Relaxed structures: In0.6875Ga0.3125Sb/In0.5Al0.5Sb on In0.375Al0.625Sb(001)

Each layer is strained to the substrate's lattice, and an alloy is one quasirandom cell.

Bulk In0.6875Ga0.3125Sb, strained in its (001) plane (5 Ga, 11 In and 16 Sb atoms), relaxed in r2SCAN+rVV10:
32
Lattice="8.9095 0 0 0 8.9095 0 0 0 12.9946" pbc="T T T"
In 4.469 4.471 0.733
In 8.893 4.475 0.733
Ga 4.476 8.886 0.73
In 8.898 8.888 0.737
Sb 2.338 0.001 2.318
Sb 6.579 8.897 2.347
Sb 2.227 4.452 2.388
Sb 6.68 4.461 2.415
In 2.27 2.218 4.061
In 6.64 2.217 4.069
In 2.271 6.69 4.054
In 6.643 6.689 4.061
Sb 0.001 2.215 5.707
Sb 8.903 6.695 5.68
Sb 4.453 2.327 5.829
Sb 4.467 6.591 5.801
Ga 4.475 4.478 7.403
In 8.891 4.471 7.385
In 4.473 8.899 7.383
In 8.884 8.895 7.382
Sb 2.325 4.545 8.961
Sb 6.585 4.457 9.04
Sb 2.224 8.817 9.017
Sb 6.677 0.004 9.097
In 2.259 2.232 10.559
Ga 6.643 2.23 10.562
Ga 2.261 6.678 10.555
Ga 6.651 6.683 10.558
Sb 0.003 6.669 11.995
Sb 8.814 2.239 12.074
Sb 4.455 6.763 12.1
Sb 4.543 2.137 12.181

A superlattice of the two layers (12 Al, 6 Ga, 30 In and 48 Sb atoms), relaxed in r2SCAN:
96
Lattice="8.9095 0 0 0 8.9095 0 0 0 38.6195" pbc="T T T"
In 8.9 4.472 0.747
In 4.462 4.468 0.796
Ga 4.47 8.895 0.768
In 8.906 8.896 0.817
Sb 6.57 0.013 2.388
Sb 6.695 4.439 2.443
Sb 2.213 4.472 2.431
Sb 2.349 8.893 2.376
In 2.271 2.222 4.084
In 6.642 2.221 4.124
In 2.273 6.689 4.115
In 6.645 6.687 4.068
Sb 0.012 2.214 5.74
Sb 8.891 6.697 5.709
Sb 4.484 6.59 5.828
Sb 4.446 2.331 5.859
Ga 4.478 4.479 7.426
In 8.891 4.473 7.407
In 4.476 8.9 7.404
In 8.884 8.894 7.41
Sb 2.328 4.548 8.975
Sb 2.227 8.816 9.035
Sb 6.678 0.006 9.118
Sb 6.586 4.456 9.058
In 2.26 2.236 10.569
Ga 6.645 2.234 10.577
Ga 2.262 6.677 10.567
Ga 6.652 6.683 10.572
Sb 0.005 6.657 12
Sb 8.815 2.254 12.081
Sb 4.455 6.766 12.107
Sb 4.545 2.135 12.188
In 4.47 4.471 13.723
Ga 4.478 8.885 13.731
In 8.9 8.889 13.703
In 8.891 4.479 13.755
Sb 2.32 0.008 15.29
Sb 6.601 8.882 15.321
Sb 2.242 4.442 15.388
Sb 6.664 4.475 15.42
In 6.646 2.201 17.024
In 2.266 6.704 17.014
In 2.266 2.202 17.055
In 6.646 6.704 17.07
Sb 8.895 2.274 18.688
Sb 0.015 6.633 18.675
Sb 4.473 2.212 18.793
Sb 4.44 6.693 18.78
Al 8.896 4.463 20.212
Al 4.464 4.461 20.254
Al 4.466 8.899 20.281
In 8.895 8.9 20.315
Sb 2.216 4.451 21.698
Sb 2.33 0.004 21.842
Sb 6.688 4.529 21.757
Sb 6.575 8.832 21.899
In 6.651 2.268 23.443
Al 6.651 6.639 23.407
In 2.262 2.273 23.459
In 2.258 6.637 23.453
Sb 8.804 6.674 24.963
Sb 8.907 2.226 25.081
Sb 4.562 6.577 25.064
Sb 4.461 2.323 25.182
Al 4.488 4.487 26.707
In 8.872 4.488 26.708
In 4.488 8.871 26.701
In 8.869 8.868 26.705
Sb 2.319 4.554 28.24
Sb 6.584 4.458 28.345
Sb 2.224 8.813 28.348
Sb 6.679 0 28.453
In 2.258 2.265 29.878
Al 6.652 2.264 29.883
Al 2.256 6.645 29.877
Al 6.654 6.648 29.88
Sb 8.908 6.562 31.324
Sb 8.814 2.343 31.425
Sb 4.457 6.672 31.418
Sb 4.552 2.235 31.52
Al 4.487 8.877 32.949
In 8.873 8.876 32.917
Al 4.482 4.486 32.979
Al 8.874 4.489 33.004
Sb 2.239 4.461 34.433
Sb 2.306 8.907 34.444
Sb 6.66 4.561 34.547
Sb 6.599 8.808 34.56
In 2.267 2.223 36.121
In 6.647 2.224 36.129
In 2.262 6.691 36.136
Al 6.648 6.693 36.17
Sb 0.007 2.21 37.747
Sb 8.832 6.705 37.686
Sb 4.531 6.758 37.797
Sb 4.453 2.148 37.859
